Relaxed structures: Fm-3m LaP(100) on Ia-3 Gd2O3(110)

9 cells of LaP(100) on 2 of Gd2O3(110), with [01-3] along [1-1-1]; the film is strained by +2.3% and −3.6% in the plane and +0.7% along its normal. The learned potential PET-MAD placed the film on the substrate, for up to three pairs of terminations. DFT then relaxed up to 6 Å on each side of the interface, with the rest of the substrate held and the rest of the film rigid, and the same atoms of each slab alone.

The interface (80 Gd, 72 La, 120 O and 72 P atoms), relaxed in r2SCAN+rVV10:
344
Lattice="9.281 0 0 3.0936 17.5004 0 0 0 53.76" pbc="T T F"
O 0.875 4.303 6.512
O 7.063 13.053 6.512
O 3.855 2.333 6.578
O 10.042 11.083 6.578
Gd 4.344 0.209 6.711
O 6.716 5.975 6.743
Gd 10.531 8.959 6.711
O 3.622 14.725 6.743
O 2.48 7.079 6.791
O 8.668 15.829 6.791
Gd 1.564 2.264 6.886
Gd 4.66 6.597 6.901
Gd 7.751 11.014 6.886
Gd 10.847 15.347 6.901
Gd 8.044 4.229 7.048
Gd 4.95 12.979 7.048
O 2.286 0.023 7.112
O 8.636 2.017 7.083
O 8.473 8.773 7.112
O 5.543 10.767 7.083
Gd 1.751 5.41 8.205
Gd 7.938 14.16 8.205
O 5.312 7.934 8.419
O 11.499 16.684 8.419
O 5.322 0.85 8.494
O 4.087 5.288 8.482
Gd 7.532 7.345 8.495
O 2.228 9.601 8.494
O 10.274 14.038 8.482
Gd 4.438 16.096 8.495
Gd 4.469 3.035 8.587
Gd 10.656 11.785 8.587
O 6.683 3.417 8.717
O 8.815 5.474 8.73
O 3.59 12.168 8.717
O 5.721 14.224 8.73
Gd 7.563 1.28 8.818
O 2.132 3.162 8.786
Gd 4.469 10.03 8.818
O 8.32 11.912 8.786
O 8.542 8.64 10.13
O 5.448 17.39 10.13
O 2.097 6.539 10.21
O 8.285 15.289 10.21
Gd 4.433 6.729 10.255
Gd 10.62 15.48 10.255
O 8.81 2.337 10.388
O 5.716 11.087 10.388
Gd 4.632 0 10.481
Gd 7.743 4.38 10.469
O 6.663 6.421 10.529
Gd 10.819 8.751 10.481
Gd 4.649 13.13 10.469
O 3.569 15.171 10.529
Gd 1.75 2.035 10.695
O 4.095 2.215 10.704
Gd 7.938 10.786 10.695
O 10.282 10.966 10.704
O 6.93 0.077 10.787
O 3.837 8.827 10.787
O 6.676 3.268 12.14
Gd 7.928 7.519 12.069
O 3.582 12.018 12.14
Gd 4.835 16.269 12.069
O 8.792 5.319 12.235
O 4.104 5.64 12.153
O 5.699 14.069 12.235
O 10.291 14.39 12.153
Gd 7.928 1.368 12.306
Gd 1.741 5.743 12.306
Gd 4.835 10.118 12.306
Gd 7.928 14.493 12.306
O 2.083 3.5 12.378
O 8.271 12.25 12.378
O 0.856 0.821 12.473
Gd 4.447 3.418 12.544
O 10.137 7.937 12.46
O 7.043 9.571 12.473
Gd 10.634 12.169 12.544
O 7.043 16.687 12.46
O 3.95 8.743 13.882
O 10.137 17.493 13.882
Gd 7.54 4.512 13.963
O 6.926 6.802 13.976
Gd 4.447 13.262 13.963
O 3.833 15.552 13.976
O 3.833 1.873 14.107
O 10.02 10.623 14.107
Gd 1.547 2.188 14.201
Gd 4.641 6.563 14.201
Gd 7.734 10.938 14.201
Gd 10.828 15.313 14.201
O 8.542 2.502 14.295
O 5.448 11.252 14.295
O 2.355 6.324 14.426
Gd 1.741 8.613 14.439
O 8.542 15.074 14.426
Gd 7.928 17.363 14.439
O 5.331 4.383 14.52
O 11.519 13.133 14.52
Gd 7.928 0.957 15.858
O 2.238 3.554 15.929
O 8.425 5.189 15.942
Gd 4.835 9.707 15.858
O 8.425 12.304 15.929
O 5.331 13.939 15.942
O 1.01 0.875 16.024
O 7.197 9.626 16.024
Gd 4.447 3.007 16.095
Gd 7.54 7.382 16.095
Gd 10.634 11.757 16.095
Gd 4.447 16.132 16.095
O 5.177 7.485 16.249
O 9.77 7.807 16.167
O 11.364 16.235 16.249
O 6.676 16.557 16.167
O 5.699 1.107 16.262
Gd 1.353 5.606 16.333
O 2.605 9.857 16.262
Gd 7.54 14.356 16.333
O 5.448 4.3 17.671
O 2.355 13.05 17.671
O 8.271 2.14 17.765
Gd 1.353 2.325 17.752
O 5.177 10.891 17.765
Gd 7.54 11.075 17.752
O 2.605 6.7 17.895
O 8.792 15.45 17.895
Gd 4.641 0 17.99
Gd 7.734 4.375 17.99
Gd 1.547 8.75 17.99
Gd 4.641 13.125 17.99
O 3.582 2.05 18.084
O 9.77 10.8 18.084
Gd 4.835 6.426 18.227
O 7.197 6.61 18.215
Gd 11.022 15.176 18.227
O 4.104 15.36 18.215
O 10.02 4.45 18.309
O 6.926 13.201 18.309
Gd 4.817 3.163 19.631
O 9.722 7.62 19.576
Gd 11.075 11.926 19.647
O 2.651 9.765 19.705
O 1 1.273 19.756
Gd 1.707 5.744 19.822
O 5.114 7.95 19.795
O 7.217 10.092 19.789
O 6.718 16.392 19.822
O 5.669 0.952 19.869
Gd 7.912 1.345 19.865
Gd 7.974 14.495 19.946
O 7.019 3.52 19.982
O 3.928 5.205 20.025
Gd 7.447 7.83 20.038
Gd 4.878 10.202 19.969
O 11.399 16.585 20.049
O 10.167 13.995 20.113
Gd 4.456 16.551 20.146
O 4.012 12.429 20.152
Gd 10.661 8.868 21.337
O 10.056 4.411 21.458
O 6.805 6.221 21.534
O 10.076 11.16 21.5
O 3.759 2.522 21.555
Gd 4.447 0.247 21.666
Gd 4.497 6.664 21.708
O 2.212 6.858 21.734
Gd 1.492 2.271 21.816
O 7.308 13.167 21.763
O 8.517 8.63 21.871
Gd 7.868 10.847 21.887
O 3.918 15.074 21.854
O 8.471 1.997 21.973
Gd 7.821 4.296 21.951
O 5.616 10.94 22.025
Gd 10.93 15.253 21.964
O 8.694 15.787 22.005
O 2.234 0.108 22.117
Gd 4.997 13.068 22.286
O 5.625 8.327 22.554
O 2.712 9.473 22.965
Gd 1.484 5.493 23.349
Gd 7.464 7.543 23.352
Gd 8.135 14.274 23.51
Gd 4.307 3.415 23.599
O 3.815 5.621 23.622
Gd 10.915 11.354 23.585
O 10.268 13.571 23.591
O 5.183 1.138 23.724
Gd 7.371 1.31 23.725
O 6.557 3.608 23.662
O 8.489 5.611 23.687
Gd 4.641 9.816 23.691
Gd 4.532 16.321 23.658
O 11.618 16.834 23.692
O 1.948 3.321 23.849
O 3.911 11.986 23.926
O 5.991 14.683 23.949
O 8.843 10.305 23.968
La 7.175 4.908 25.67
P 6.025 8.281 25.93
La 3.404 6.97 26.149
La 8.709 9.516 26.094
P 2.282 0.286 26.185
La 1.497 3.175 26.213
P 9.957 6.19 26.208
P 9.141 15.928 26.249
La 5.041 1.175 26.334
P 7.97 2.184 26.325
P 2.221 10.247 26.312
P 7.572 12.324 26.29
P 4.329 4.036 26.421
La 4.729 11.573 26.354
La 10.302 13.257 26.369
P 3.675 14.274 26.529
La 6.415 15.01 26.468
La 11.88 16.899 26.485
La 9.695 6.261 29.188
P 3.216 7.205 29.209
La 5.947 8.187 29.202
P 5.18 1.343 29.332
La 7.927 2.42 29.342
P 1.423 3.327 29.305
La 4.213 4.3 29.314
P 6.962 5.3 29.256
P 8.647 9.216 29.277
La 2.128 10.123 29.284
P 4.846 11.165 29.306
La 7.601 12.092 29.338
P 10.322 13.083 29.34
La 2.399 0.441 29.377
La 3.774 14.069 29.437
P 6.527 15.038 29.413
La 9.266 15.98 29.39
P 12.012 16.991 29.398
P 2.446 0.432 32.356
La 5.196 1.404 32.356
P 7.946 2.377 32.356
La 1.415 3.349 32.356
P 4.165 4.321 32.356
La 6.915 5.293 32.356
P 9.665 6.265 32.356
La 3.134 7.238 32.356
P 5.883 8.21 32.356
La 8.633 9.182 32.356
P 2.102 10.154 32.356
La 4.852 11.127 32.356
P 7.602 12.099 32.356
La 10.352 13.071 32.356
P 3.821 14.043 32.356
La 6.571 15.016 32.356
P 9.321 15.988 32.356
La 12.071 16.96 32.356
La 2.446 0.432 35.401
P 5.196 1.404 35.401
La 7.946 2.377 35.401
P 1.415 3.349 35.401
La 4.165 4.321 35.401
P 6.915 5.293 35.401
La 9.665 6.265 35.401
P 3.134 7.238 35.401
La 5.883 8.21 35.401
P 8.633 9.182 35.401
La 2.102 10.154 35.401
P 4.852 11.127 35.401
La 7.602 12.099 35.401
P 10.352 13.071 35.401
La 3.821 14.043 35.401
P 6.571 15.016 35.401
La 9.321 15.988 35.401
P 12.071 16.96 35.401
P 2.446 0.432 38.446
La 5.196 1.404 38.446
P 7.946 2.377 38.446
La 1.415 3.349 38.446
P 4.165 4.321 38.446
La 6.915 5.293 38.446
P 9.665 6.265 38.446
La 3.134 7.238 38.446
P 5.883 8.21 38.446
La 8.633 9.182 38.446
P 2.102 10.154 38.446
La 4.852 11.127 38.446
P 7.602 12.099 38.446
La 10.352 13.071 38.446
P 3.821 14.043 38.446
La 6.571 15.016 38.446
P 9.321 15.988 38.446
La 12.071 16.96 38.446
La 2.446 0.432 41.49
P 5.196 1.404 41.49
La 7.946 2.377 41.49
P 1.415 3.349 41.49
La 4.165 4.321 41.49
P 6.915 5.293 41.49
La 9.665 6.265 41.49
P 3.134 7.238 41.49
La 5.883 8.21 41.49
P 8.633 9.182 41.49
La 2.102 10.154 41.49
P 4.852 11.127 41.49
La 7.602 12.099 41.49
P 10.352 13.071 41.49
La 3.821 14.043 41.49
P 6.571 15.016 41.49
La 9.321 15.988 41.49
P 12.071 16.96 41.49
P 2.444 0.439 44.511
La 5.196 1.413 44.479
P 7.944 2.384 44.511
La 1.415 3.358 44.479
P 4.163 4.328 44.511
La 6.915 5.302 44.479
P 9.663 6.273 44.511
La 3.134 7.247 44.479
P 5.882 8.217 44.511
La 8.634 9.191 44.479
P 2.1 10.162 44.511
La 4.853 11.136 44.479
P 7.6 12.106 44.511
La 10.352 13.08 44.479
P 3.819 14.051 44.511
La 6.571 15.025 44.479
P 9.319 15.995 44.511
La 12.071 16.969 44.479
La 2.448 0.445 47.433
La 7.948 2.389 47.433
La 4.167 4.334 47.433
La 9.666 6.278 47.433
La 5.885 8.223 47.433
La 2.104 10.167 47.433
La 7.604 12.112 47.433
La 3.823 14.056 47.433
La 9.323 16 47.433
P 5.197 1.415 47.485
P 1.416 3.36 47.485
P 6.916 5.304 47.485
P 3.134 7.249 47.485
P 8.634 9.194 47.485
P 4.853 11.138 47.485
P 10.353 13.082 47.485
P 6.572 15.027 47.485
P 12.072 16.971 47.485

The strained slab of Fm-3m LaP(100) alone (72 La and 72 P atoms), relaxed in r2SCAN+rVV10:
144
Lattice="9.281 0 0 3.0936 17.5004 0 0 0 34.56" pbc="T T F"
P 2.473 0.432 6.707
La 5.223 1.404 6.723
P 7.973 2.376 6.707
La 1.442 3.349 6.723
P 4.192 4.321 6.707
La 6.942 5.293 6.723
P 9.692 6.266 6.707
La 3.161 7.237 6.723
P 5.911 8.21 6.707
La 8.661 9.182 6.723
P 2.13 10.155 6.707
La 4.879 11.127 6.723
P 7.63 12.099 6.707
La 10.379 13.071 6.723
P 3.849 14.043 6.707
La 6.598 15.015 6.723
P 9.348 15.988 6.707
La 12.098 16.96 6.723
La 2.474 0.429 9.683
P 5.223 1.402 9.68
La 7.974 2.373 9.683
P 1.442 3.347 9.681
La 4.193 4.318 9.683
P 6.942 5.291 9.68
La 9.693 6.262 9.683
P 3.161 7.236 9.68
La 5.911 8.207 9.683
P 8.661 9.18 9.68
La 2.13 10.151 9.683
P 4.88 11.125 9.681
La 7.63 12.096 9.683
P 10.38 13.069 9.68
La 3.849 14.04 9.683
P 6.598 15.014 9.68
La 9.349 15.985 9.683
P 12.098 16.958 9.68
P 2.474 0.425 12.716
La 5.224 1.397 12.716
P 7.974 2.369 12.716
La 1.443 3.342 12.716
P 4.193 4.314 12.716
La 6.943 5.286 12.716
P 9.693 6.258 12.716
La 3.161 7.231 12.716
P 5.911 8.203 12.716
La 8.661 9.175 12.716
P 2.13 10.147 12.716
La 4.88 11.12 12.716
P 7.63 12.092 12.716
La 10.38 13.064 12.716
P 3.849 14.036 12.716
La 6.599 15.008 12.716
P 9.349 15.981 12.716
La 12.099 16.953 12.716
La 2.474 0.425 15.761
P 5.224 1.397 15.761
La 7.974 2.369 15.761
P 1.443 3.342 15.761
La 4.193 4.314 15.761
P 6.943 5.286 15.761
La 9.693 6.258 15.761
P 3.161 7.231 15.761
La 5.911 8.203 15.761
P 8.661 9.175 15.761
La 2.13 10.147 15.761
P 4.88 11.12 15.761
La 7.63 12.092 15.761
P 10.38 13.064 15.761
La 3.849 14.036 15.761
P 6.599 15.008 15.761
La 9.349 15.981 15.761
P 12.099 16.953 15.761
P 2.474 0.425 18.805
La 5.224 1.397 18.805
P 7.974 2.369 18.805
La 1.443 3.342 18.805
P 4.193 4.314 18.805
La 6.943 5.286 18.805
P 9.693 6.258 18.805
La 3.161 7.231 18.805
P 5.911 8.203 18.805
La 8.661 9.175 18.805
P 2.13 10.147 18.805
La 4.88 11.12 18.805
P 7.63 12.092 18.805
La 10.38 13.064 18.805
P 3.849 14.036 18.805
La 6.599 15.008 18.805
P 9.349 15.981 18.805
La 12.099 16.953 18.805
La 2.474 0.425 21.85
P 5.224 1.397 21.85
La 7.974 2.369 21.85
P 1.443 3.342 21.85
La 4.193 4.314 21.85
P 6.943 5.286 21.85
La 9.693 6.258 21.85
P 3.161 7.231 21.85
La 5.911 8.203 21.85
P 8.661 9.175 21.85
La 2.13 10.147 21.85
P 4.88 11.12 21.85
La 7.63 12.092 21.85
P 10.38 13.064 21.85
La 3.849 14.036 21.85
P 6.599 15.008 21.85
La 9.349 15.981 21.85
P 12.099 16.953 21.85
La 5.224 1.406 24.839
La 1.443 3.351 24.839
La 6.943 5.295 24.839
La 3.162 7.239 24.839
La 8.662 9.184 24.839
La 4.88 11.129 24.839
La 10.38 13.073 24.839
La 6.599 15.018 24.839
La 12.099 16.962 24.839
P 2.472 0.432 24.871
P 7.972 2.377 24.871
P 4.191 4.321 24.871
P 9.69 6.266 24.871
P 5.909 8.21 24.871
P 2.128 10.155 24.871
P 7.628 12.099 24.871
P 3.847 14.044 24.871
P 9.347 15.988 24.871
La 2.476 0.438 27.793
P 5.225 1.408 27.845
La 7.976 2.382 27.793
P 1.444 3.353 27.845
La 4.194 4.327 27.793
P 6.943 5.297 27.845
La 9.694 6.271 27.793
P 3.162 7.242 27.845
La 5.913 8.216 27.793
P 8.662 9.186 27.845
La 2.132 10.16 27.793
P 4.881 11.131 27.845
La 7.632 12.104 27.793
P 10.381 13.075 27.845
La 3.851 14.049 27.793
P 6.6 15.02 27.845
La 9.35 15.993 27.793
P 12.1 16.964 27.845

The interface (80 Gd, 72 La, 120 O and 72 P atoms), relaxed in r2SCAN+rVV10:
344
Lattice="9.281 0 0 3.0936 17.5004 0 0 0 53.76" pbc="T T F"
O 5.227 0.868 6.516
O 2.133 9.618 6.516
Gd 1.771 5.185 6.587
O 3.972 5.198 6.634
O 5.501 8.121 6.555
Gd 7.958 13.935 6.587
O 10.16 13.948 6.634
O 11.689 16.871 6.555
O 8.865 5.6 6.745
O 5.771 14.35 6.745
Gd 4.447 2.975 6.782
Gd 7.497 7.336 6.786
Gd 10.635 11.725 6.782
Gd 4.403 16.086 6.786
Gd 7.387 1.198 6.938
O 2.098 3.131 6.859
O 6.569 3.303 6.921
Gd 4.294 9.949 6.938
O 8.285 11.882 6.859
O 3.475 12.053 6.921
Gd 4.451 6.703 8.134
O 8.517 8.646 8.114
Gd 10.639 15.453 8.134
O 5.423 17.396 8.114
O 2.084 6.516 8.256
O 8.271 15.266 8.256
O 8.79 2.303 8.407
Gd 7.774 4.33 8.371
Gd 10.799 8.736 8.435
O 5.696 11.053 8.407
Gd 4.681 13.081 8.371
Gd 7.705 17.487 8.435
O 6.686 6.398 8.542
O 3.593 15.149 8.542
Gd 1.705 2.024 8.715
Gd 7.893 10.774 8.715
O 6.862 0.111 8.78
O 4.056 2.179 8.782
O 3.769 8.861 8.78
O 10.243 10.929 8.782
Gd 7.948 7.495 10.137
Gd 4.854 16.245 10.137
O 6.68 3.291 10.179
O 4.108 5.671 10.156
O 3.587 12.041 10.179
O 10.296 14.421 10.156
Gd 7.919 1.392 10.344
O 8.806 5.331 10.267
Gd 4.826 10.142 10.344
O 5.712 14.081 10.267
O 2.074 3.515 10.415
Gd 1.743 5.739 10.353
O 8.261 12.266 10.415
Gd 7.931 14.49 10.353
O 0.865 0.794 10.516
O 10.114 7.917 10.5
O 7.052 9.545 10.516
O 7.021 16.668 10.5
Gd 4.456 3.442 10.575
Gd 10.643 12.193 10.575
Gd 7.54 4.512 11.946
O 3.95 8.743 11.864
Gd 4.447 13.262 11.946
O 10.137 17.493 11.864
O 6.926 6.802 11.959
O 3.833 15.552 11.959
O 3.833 1.873 12.089
O 10.02 10.623 12.089
Gd 1.547 2.188 12.184
Gd 4.641 6.563 12.184
Gd 7.734 10.938 12.184
Gd 10.828 15.313 12.184
O 8.542 2.502 12.278
O 5.448 11.252 12.278
O 2.355 6.324 12.409
Gd 1.741 8.613 12.421
O 8.542 15.074 12.409
Gd 7.928 17.363 12.421
O 5.331 4.383 12.503
O 11.519 13.133 12.503
Gd 7.928 0.957 13.841
Gd 4.835 9.707 13.841
O 2.238 3.554 13.912
O 8.425 5.189 13.925
O 8.425 12.304 13.912
O 5.331 13.939 13.925
O 1.01 0.875 14.006
O 7.197 9.626 14.006
Gd 4.447 3.007 14.078
Gd 7.54 7.382 14.078
O 9.77 7.807 14.15
Gd 10.634 11.757 14.078
Gd 4.447 16.132 14.078
O 6.676 16.557 14.15
O 5.699 1.107 14.244
O 5.177 7.485 14.231
O 2.605 9.857 14.244
O 11.364 16.235 14.231
Gd 1.353 5.606 14.316
Gd 7.54 14.356 14.316
O 8.271 2.14 15.748
Gd 1.353 2.325 15.735
O 5.448 4.3 15.653
O 5.177 10.891 15.748
Gd 7.54 11.075 15.735
O 2.355 13.05 15.653
O 2.605 6.7 15.878
O 8.792 15.45 15.878
Gd 4.641 0 15.973
Gd 7.734 4.375 15.973
Gd 1.547 8.75 15.973
Gd 4.641 13.125 15.973
O 3.582 2.05 16.067
O 9.77 10.8 16.067
Gd 4.835 6.426 16.21
O 7.197 6.61 16.198
Gd 11.022 15.176 16.21
O 4.104 15.36 16.198
O 10.02 4.45 16.292
O 6.926 13.201 16.292
Gd 4.835 3.144 17.629
Gd 11.022 11.894 17.629
O 1.01 1.265 17.714
O 9.77 7.643 17.701
O 7.197 10.015 17.714
O 6.676 16.393 17.701
O 5.699 0.943 17.795
O 2.605 9.694 17.795
Gd 7.928 1.368 17.867
Gd 1.741 5.743 17.867
O 5.177 7.875 17.939
Gd 4.835 10.118 17.867
Gd 7.928 14.493 17.867
O 11.364 16.625 17.939
O 7.043 3.562 18.02
O 3.95 5.196 18.033
O 3.95 12.312 18.02
O 10.137 13.946 18.033
Gd 7.54 7.794 18.105
Gd 4.447 16.544 18.105
O 6.978 13.086 19.346
O 0.889 4.414 19.529
Gd 10.611 8.883 19.515
O 9.964 11.142 19.493
Gd 4.477 0.175 19.558
O 3.941 2.469 19.627
O 3.848 14.972 19.629
O 6.933 6.271 19.726
Gd 7.689 10.95 19.686
Gd 10.83 15.338 19.703
Gd 1.623 2.204 19.783
Gd 4.638 6.516 19.805
O 8.534 15.641 19.809
O 2.374 6.899 19.898
O 2.251 0.034 20.001
O 8.607 1.955 20.023
Gd 7.964 4.212 20.024
O 5.402 10.651 19.999
Gd 4.802 12.959 19.967
O 8.39 8.741 20.143
Gd 7.916 14.081 21.324
O 10.282 13.926 21.376
O 11.532 16.631 21.446
O 5.52 0.82 21.524
Gd 1.811 5.348 21.55
O 4.095 5.278 21.636
O 2.027 9.589 21.557
Gd 4.5 16.087 21.623
Gd 7.541 7.438 21.692
O 5.329 7.893 21.679
O 8.14 11.848 21.689
Gd 10.497 11.756 21.653
O 3.473 12.17 21.706
O 6.853 3.385 21.823
O 5.693 14.125 21.789
Gd 4.588 3.004 21.858
O 2.229 3.089 21.867
O 8.788 5.572 21.912
Gd 4.279 9.95 21.898
Gd 7.724 1.21 22.067
O 5.746 17.389 22.86
O 8.432 15.155 23.1
Gd 10.722 15.279 23.106
O 2.107 6.702 23.431
Gd 4.38 6.808 23.434
O 5.41 11.039 23.434
Gd 4.512 13.14 23.382
O 3.604 15.112 23.421
Gd 7.94 17.249 23.404
Gd 7.938 4.347 23.542
O 8.231 8.734 23.487
Gd 7.622 10.856 23.545
O 9.078 2.405 23.558
Gd 10.629 8.838 23.579
Gd 1.99 1.762 23.661
O 9.879 11.332 23.796
O 4.224 1.935 23.902
O 3.555 9.063 23.863
O 10.265 17.322 23.856
O 6.062 5.423 23.974
La 4.136 10.4 25.74
La 9.718 12.392 26.006
P 3.101 13.424 26.022
La 11.073 16.972 26.073
P 8.735 5.764 26.215
P 6.866 11.759 26.152
P 1.556 0.225 26.304
P 3.087 3.983 26.28
La 5.895 4.932 26.311
La 2.179 6.699 26.35
P 5.004 7.681 26.34
La 7.792 8.552 26.266
La 5.711 14.848 26.338
P 8.354 15.94 26.285
La 4.286 1.281 26.416
P 6.991 2.225 26.434
P 10.547 9.516 26.378
La 9.7 2.99 26.52
P 7.755 8.791 29.239
La 6.739 11.703 29.191
P 9.505 12.671 29.204
La 2.947 13.617 29.172
P 5.689 14.655 29.208
La 8.485 15.613 29.239
P 11.19 16.593 29.236
La 1.54 0.064 29.323
La 8.741 5.889 29.345
P 2.227 6.836 29.32
La 4.979 7.858 29.311
La 10.539 9.777 29.288
P 4.009 10.738 29.264
P 4.277 1.075 29.374
La 7.025 2.014 29.372
P 9.785 2.987 29.384
La 3.263 3.966 29.363
P 6 4.943 29.366
P 1.558 0.06 32.329
La 4.308 1.032 32.329
P 7.058 2.005 32.329
La 0.526 2.977 32.329
P 3.276 3.949 32.329
La 6.026 4.921 32.329
P 8.776 5.894 32.329
La 2.245 6.866 32.329
P 4.995 7.838 32.329
La 7.745 8.81 32.329
P 10.495 9.783 32.329
La 3.964 10.755 32.329
P 6.714 11.727 32.329
La 9.464 12.699 32.329
P 2.933 13.672 32.329
La 5.683 14.644 32.329
P 8.433 15.616 32.329
La 11.182 16.588 32.329
La 1.558 0.06 35.373
P 4.308 1.032 35.373
La 7.058 2.005 35.373
P 0.526 2.977 35.373
La 3.276 3.949 35.373
P 6.026 4.921 35.373
La 8.776 5.894 35.373
P 2.245 6.866 35.373
La 4.995 7.838 35.373
P 7.745 8.81 35.373
La 10.495 9.783 35.373
P 3.964 10.755 35.373
La 6.714 11.727 35.373
P 9.464 12.699 35.373
La 2.933 13.672 35.373
P 5.683 14.644 35.373
La 8.433 15.616 35.373
P 11.182 16.588 35.373
P 1.558 0.06 38.418
La 4.308 1.032 38.418
P 7.058 2.005 38.418
La 0.526 2.977 38.418
P 3.276 3.949 38.418
La 6.026 4.921 38.418
P 8.776 5.894 38.418
La 2.245 6.866 38.418
P 4.995 7.838 38.418
La 7.745 8.81 38.418
P 10.495 9.783 38.418
La 3.964 10.755 38.418
P 6.714 11.727 38.418
La 9.464 12.699 38.418
P 2.933 13.672 38.418
La 5.683 14.644 38.418
P 8.433 15.616 38.418
La 11.182 16.588 38.418
La 1.558 0.06 41.463
P 4.308 1.032 41.463
La 7.058 2.005 41.463
P 0.526 2.977 41.463
La 3.276 3.949 41.463
P 6.026 4.921 41.463
La 8.776 5.894 41.463
P 2.245 6.866 41.463
La 4.995 7.838 41.463
P 7.745 8.81 41.463
La 10.495 9.783 41.463
P 3.964 10.755 41.463
La 6.714 11.727 41.463
P 9.464 12.699 41.463
La 2.933 13.672 41.463
P 5.683 14.644 41.463
La 8.433 15.616 41.463
P 11.182 16.588 41.463
P 1.556 0.068 44.484
La 4.308 1.041 44.452
P 7.056 2.012 44.484
La 9.808 2.986 44.452
P 3.274 3.957 44.484
La 6.027 4.93 44.452
P 8.774 5.901 44.484
La 2.245 6.875 44.452
P 4.993 7.845 44.484
La 7.745 8.819 44.452
P 10.493 9.79 44.484
La 3.964 10.764 44.452
P 6.712 11.734 44.484
La 9.464 12.708 44.452
P 2.931 13.679 44.484
La 5.683 14.653 44.452
P 8.431 15.623 44.484
La 11.183 16.597 44.452
La 1.559 0.073 47.406
La 7.059 2.017 47.406
La 3.278 3.962 47.406
La 8.778 5.906 47.406
La 4.997 7.851 47.406
La 10.497 9.795 47.406
La 6.716 11.74 47.406
La 2.934 13.684 47.406
La 8.434 15.629 47.406
P 4.308 1.044 47.458
P 9.808 2.988 47.458
P 6.027 4.933 47.458
P 2.246 6.877 47.458
P 7.746 8.822 47.458
P 3.965 10.766 47.458
P 9.464 12.711 47.458
P 5.683 14.655 47.458
P 11.183 16.6 47.458
